Relaxed structures from a DFT study of interstitial Al in Ni5Al3 (Cmmm)

They can include metastable forms and reference structures, such as a clean host or a free molecule. Learned potentials proposed many of the starting structures, and made any amorphous part.

A periodic cell (Al49Ni80), relaxed in r2SCAN:
129
Lattice="-6.5772 7.4016 -7.4559 -6.5772 -7.4016 7.4559 6.5772 7.4016 7.4559" pbc="T T T"
Al -6.624 5.73 -5.502
Ni -4.894 5.523 -3.713
Al -3.295 7.402 -3.723
Ni -4.894 9.281 -3.713
Ni -8.165 5.4 -3.572
Ni -6.369 7.402 -3.582
Al -9.87 2.064 -1.861
Al -3.267 2.081 -1.876
Al -3.273 5.34 -1.856
Ni -1.81 7.402 -1.87
Al -3.273 9.465 -1.856
Ni -8.046 3.654 -1.823
Ni -5.077 3.695 -1.842
Al -6.527 5.745 -1.817
Ni -4.693 7.403 -1.805
Ni -1.512 2.008 -0.14
Ni -1.512 12.797 -0.14
Al -9.892 0.001 -0.002
Ni -8.216 1.833 0.01
Ni -4.957 1.908 -0.002
Ni -9.852 3.706 0.007
Al -6.575 3.709 0.017
Ni -3.261 3.695 0.007
Ni -4.905 5.547 0.02
Ni -8.203 5.55 -0.004
Ni -1.635 5.554 0.004
Ni -6.562 7.402 0.001
Al -3.248 7.402 0.022
Ni -0.026 7.402 0.032
Ni -4.905 9.258 0.02
Ni -1.635 9.251 0.003
Ni -3.262 11.11 0.007
Ni -1.689 0.001 0.848
Al -6.575 -1.626 1.857
Ni -11.364 0.001 1.879
Ni -8.393 0.001 1.858
Ni -4.759 0.001 1.852
Al -6.575 1.628 1.857
Al -3.183 1.982 1.859
Al -9.87 2.055 1.857
Ni -8.063 3.696 1.853
Ni -5.05 3.683 1.853
Ni -1.446 3.718 1.873
Ni 1.485 3.708 1.873
Al -3.258 5.339 1.857
Al -6.561 5.757 1.858
Al 0.013 5.77 1.878
Ni -4.751 7.402 1.86
Ni -1.796 7.402 1.867
Al 0.014 9.035 1.878
Al -3.258 9.466 1.857
Ni -1.446 11.087 1.873
Ni 1.485 11.097 1.873
Al -0.047 1.673 1.954
Ni -1.786 0.001 2.894
Ni -4.961 -1.919 3.718
Ni -8.217 -1.827 3.708
Ni -6.542 0.001 3.734
Ni -8.217 1.829 3.708
Ni -4.961 1.921 3.717
Ni -9.847 3.701 3.722
Al -6.581 3.69 3.683
Ni -3.28 3.704 3.72
Ni -8.217 5.545 3.713
Ni -4.896 5.55 3.685
Ni -1.646 5.55 3.735
Ni 1.672 5.564 3.72
Ni -6.571 7.402 3.713
Al -3.248 7.402 3.705
Ni -0.025 7.402 3.713
Ni 1.672 9.24 3.72
Ni -4.896 9.255 3.685
Ni -1.646 9.255 3.735
Ni -3.28 11.101 3.72
Al 0.041 3.744 3.755
Al 0.041 11.061 3.755
Al -3.681 0.001 3.9
Ni -1.588 2.003 3.884
Ni 1.74 7.402 5.442
Ni -1.809 0.001 5.521
Al -6.536 5.659 5.459
Ni -4.744 7.402 5.518
Ni -5.091 -3.682 5.57
Ni -8.03 -3.643 5.551
Al -3.295 -2.078 5.622
Al -6.586 -1.638 5.585
Al -6.586 1.64 5.585
Al 0.05 1.658 5.639
Al -3.294 2.079 5.622
Ni -8.03 3.644 5.551
Ni -5.091 3.684 5.57
Ni -1.468 3.749 5.633
Ni 1.5 3.708 5.614
Al -3.293 5.34 5.595
Al 3.31 5.322 5.58
Al -0.011 5.76 5.594
Ni -1.826 7.402 5.603
Al -0.011 9.045 5.594
Ni 4.838 7.402 5.669
Ni -4.848 0.001 5.769
Al -6.274 7.402 7.336
Al 2.967 7.403 7.288
Ni 0.025 7.402 7.442
Ni -4.957 -5.488 7.451
Al -6.538 -3.637 7.452
Ni -4.916 -1.834 7.483
Al -3.223 0.001 7.459
Ni -4.916 1.835 7.483
Ni -1.625 1.853 7.452
Al -6.538 3.639 7.452
Ni -3.274 3.697 7.463
Al 0.002 3.695 7.473
Ni -4.957 5.49 7.451
Ni 1.621 5.496 7.454
Ni -1.639 5.571 7.466
Al -3.275 -2.058 9.318
Ni -4.734 0.001 9.329
Ni -1.787 0.001 9.316
Al 0.016 1.647 9.314
Al -3.275 2.06 9.318
Ni -1.486 3.707 9.309
Ni 1.527 3.72 9.309
Al -3.292 5.349 9.313
Al 3.394 5.421 9.315
Al -0.004 3.713 11.139
Al -3.217 0.001 11.195
Ni -1.64 1.858 11.169
Ni -3.27 3.702 11.178
Al 0.041 1.745 12.915

A periodic cell (Al49Ni80), relaxed in r2SCAN:
129
Lattice="-6.5772 7.4016 -7.4559 -6.5772 -7.4016 7.4559 6.5772 7.4016 7.4559" pbc="T T T"
Al -6.537 5.747 -5.641
Ni -8.125 5.277 -3.83
Ni -4.893 5.477 -3.751
Ni -6.2 7.401 -3.831
Al -3.352 7.401 -3.755
Al -9.899 2.067 -1.916
Al -3.315 2.053 -1.87
Ni -8.083 3.701 -1.893
Ni -5.116 3.685 -1.857
Al -3.313 5.322 -1.865
Al -6.586 5.77 -1.889
Ni -1.856 7.401 -1.901
Al -3.313 9.48 -1.865
Ni -4.738 7.401 -1.845
Ni -11.509 1.849 -0.053
Ni -8.291 1.884 -0.064
Ni -6.699 0 0.007
Ni -4.951 1.831 0.037
Ni -1.651 1.861 -0.027
Al -6.61 3.721 -0.026
Ni -3.311 3.677 0
Ni -4.939 5.543 -0.015
Ni -1.669 5.551 -0.035
Ni -6.518 7.402 0.032
Al -3.29 7.401 -0.008
Ni -0.034 7.401 -0.035
Ni -1.669 9.252 -0.035
Ni -1.651 12.942 -0.027
Ni -11.273 0 1.744
Al -5.05 0 1.708
Al -6.801 -1.788 1.83
Ni -8.462 0 1.846
Ni -1.789 0 1.755
Al 0.039 1.654 1.815
Al -6.801 1.787 1.83
Al -9.888 2.086 1.819
Ni -5.13 3.706 1.839
Ni 1.459 3.715 1.814
Ni -8.134 3.759 1.842
Ni -1.473 3.755 1.805
Al -3.311 5.339 1.839
Al -6.597 5.771 1.843
Al -0.03 5.766 1.83
Ni -4.768 7.401 1.848
Ni -1.834 7.401 1.844
Al -0.031 9.036 1.83
Al -3.311 9.463 1.839
Ni -1.473 11.047 1.805
Ni 1.459 11.088 1.814
Al -3.266 2.046 1.899
Ni -3.764 0 3.505
Ni -6.628 0 3.622
Ni -1.548 2.122 3.627
Ni -8.295 -1.863 3.724
Ni -5.088 -1.933 3.66
Ni -8.295 1.862 3.724
Ni -5.088 1.933 3.66
Ni 1.684 1.924 3.705
Al -6.65 3.744 3.703
Ni -3.347 3.706 3.698
Ni 3.265 3.743 3.713
Al 0.062 3.78 3.71
Ni -1.67 5.544 3.703
Ni -4.964 5.555 3.694
Ni 1.625 5.587 3.736
Al -3.313 7.401 3.696
Ni -0.051 7.401 3.725
Al 3.277 7.401 3.718
Ni 1.625 9.215 3.736
Ni -1.67 9.258 3.703
Al 0.062 11.022 3.709
Ni 3.265 11.059 3.713
Al -1.717 -0.002 4.027
Ni -5.125 -3.701 5.548
Al -3.316 -1.968 5.469
Al -6.639 -1.649 5.545
Al -6.639 1.648 5.545
Al -3.317 1.968 5.47
Ni -5.125 3.701 5.548
Al -3.322 5.334 5.54
Ni -1.842 7.401 5.53
Ni 4.776 7.401 5.538
Ni -8.093 -3.719 5.574
Ni -4.877 0 5.552
Al -0.007 1.632 5.567
Ni -8.093 3.719 5.574
Ni -1.506 3.7 5.563
Ni 1.462 3.716 5.599
Al 3.262 5.349 5.586
Al -6.592 5.761 5.562
Al -0.027 5.765 5.601
Ni -4.79 7.401 5.555
Ni 1.78 7.401 5.598
Al -0.027 9.038 5.601
Ni -1.837 0.001 6.141
Al -6.596 -3.712 7.41
Ni -3.334 -3.666 7.389
Ni -5.002 -1.883 7.403
Ni -5.002 1.882 7.403
Ni 1.638 1.858 7.441
Al -6.596 3.712 7.409
Ni -3.334 3.666 7.389
Al -0.032 3.68 7.431
Ni -1.714 5.517 7.392
Ni -4.932 5.552 7.403
Al -3.268 7.401 7.381
Al 3.353 7.401 7.373
Ni -1.685 -1.893 7.49
Al -3.567 0 7.516
Ni -1.684 1.894 7.491
Ni 3.267 3.724 7.456
Ni 1.627 5.57 7.493
Al -3.361 -2.041 9.301
Ni -1.868 0 9.253
Al -0.02 1.63 9.299
Al -3.361 2.041 9.301
Ni -1.557 3.643 9.299
Ni 1.447 3.696 9.295
Al -3.311 5.315 9.275
Ni -4.851 0 9.386
Al 3.311 5.355 9.354
Ni -0.021 0 11.147
Ni -1.679 -1.824 11.154
Ni -1.679 1.823 11.154
Ni 1.613 1.846 11.15
Al -0.072 3.657 11.159
Ni 3.23 3.695 11.154
Al -0.015 1.641 13.018
Ni -0.005 0 14.879

A periodic cell (Al49Ni80), relaxed in r2SCAN:
129
Lattice="-6.5772 7.4016 -7.4559 -6.5772 -7.4016 7.4559 6.5772 7.4016 7.4559" pbc="T T T"
Al -6.545 5.757 -5.653
Ni -7.864 5.336 -3.747
Ni -4.985 5.529 -3.737
Ni -6.552 7.392 -3.734
Al -3.312 7.4 -3.729
Al -9.881 2.09 -1.882
Ni -7.993 3.644 -1.866
Al -3.309 5.347 -1.893
Ni -4.766 7.398 -1.862
Ni -1.839 7.39 -1.867
Al -3.307 9.444 -1.898
Al -3.288 2.058 -1.848
Ni -5.093 3.678 -1.834
Al -6.552 5.755 -1.823
Ni -3.286 11.054 -0.055
Ni -8.26 1.837 -0.025
Ni -1.601 1.871 -0.043
Al -6.577 3.704 0.005
Ni -3.282 3.744 -0.048
Ni -8.214 5.549 0.013
Ni -4.931 5.56 0.003
Ni -1.641 5.568 -0.018
Al -3.295 7.4 -0.004
Ni -4.931 9.243 0.001
Ni -1.65 9.23 -0.015
Ni -1.612 12.926 -0.033
Ni -6.567 -0.001 0.093
Ni -4.916 1.831 0.06
Ni -9.888 3.65 0.054
Al -3.172 2.23 1.712
Al -6.718 -1.74 1.838
Al 0.01 1.634 1.823
Al -6.763 1.749 1.819
Ni 1.469 3.711 1.849
Ni -8.113 3.757 1.839
Al 0.018 8.99 1.846
Ni 1.48 11.076 1.827
Ni -11.342 -0.001 1.855
Ni -8.444 -0.011 1.855
Ni -1.863 -0.031 1.925
Al -9.882 2.046 1.898
Ni -5.129 3.736 1.866
Ni -1.393 3.775 1.865
Al -3.279 5.325 1.864
Al -6.578 5.798 1.853
Al 0.008 5.803 1.865
Ni -4.752 7.409 1.856
Ni -1.823 7.404 1.855
Al -3.277 9.488 1.866
Ni -1.379 11.017 1.856
Al -4.825 0.04 2.027
Ni -3.37 1.148 3.636
Ni -3.266 -3.598 3.736
Ni -5.117 -1.951 3.659
Ni -8.239 -1.875 3.731
Ni -6.661 -0.016 3.662
Ni -8.21 1.876 3.746
Ni 1.589 1.864 3.723
Ni -5.347 2.018 3.692
Ni -1.338 1.987 3.733
Ni -3.292 3.655 3.722
Ni 3.268 3.709 3.728
Al -6.7 3.842 3.714
Al 0.086 3.808 3.743
Ni -4.918 5.559 3.712
Ni -1.658 5.562 3.734
Ni 1.673 5.593 3.743
Al -3.289 7.407 3.72
Ni -0.007 7.406 3.741
Al 3.282 7.404 3.726
Ni 1.692 9.194 3.738
Ni -4.907 9.267 3.711
Ni -1.662 9.252 3.733
Al 0.128 10.946 3.732
Ni 3.267 11.09 3.722
Al -3.111 -0.908 3.788
Ni -4.71 -0.039 5.465
Ni -1.828 -0.006 5.543
Ni -8.061 -3.701 5.582
Ni -5.158 -3.734 5.571
Al -6.587 -1.63 5.572
Al -6.609 1.611 5.613
Al 0.026 1.642 5.627
Ni -8.077 3.71 5.6
Ni -5.139 3.73 5.559
Ni -1.448 3.737 5.589
Ni 1.485 3.72 5.616
Al -3.3 5.325 5.569
Al 3.285 5.348 5.605
Al -6.576 5.783 5.578
Al 0.01 5.799 5.626
Ni -4.762 7.406 5.576
Ni -1.828 7.406 5.59
Ni 1.841 7.399 5.629
Ni 4.776 7.407 5.558
Al 0.019 8.996 5.631
Al -3.284 2.124 5.674
Al -3.299 -2.232 5.783
Ni -4.944 -5.564 7.45
Al -6.576 -3.689 7.437
Ni -6.561 -0.008 7.423
Al -3.307 -0.01 7.404
Ni -0.016 0.002 7.443
Ni -4.941 1.839 7.425
Al -6.562 3.682 7.425
Ni -4.93 5.556 7.435
Ni -1.678 5.558 7.436
Al -3.312 7.402 7.441
Al 3.386 7.398 7.437
Ni -4.967 -1.857 7.454
Ni -1.647 1.847 7.451
Ni -3.302 3.716 7.454
Al -0.009 3.698 7.452
Ni 1.663 5.572 7.511
Ni 6.56 7.4 7.451
Al 3.376 5.15 9.173
Al -3.326 -2.042 9.302
Ni -4.745 -0.004 9.301
Ni -1.843 0.002 9.296
Al -0.007 1.616 9.309
Al -3.312 2.041 9.292
Ni -1.523 3.658 9.297
Ni 1.446 3.669 9.308
Al -3.313 5.337 9.33
Ni -1.701 -1.802 11.169
Ni 0.005 0.007 11.166
Ni -1.685 1.827 11.168
Al -0.071 3.626 11.163
Al 0.005 1.626 13.023
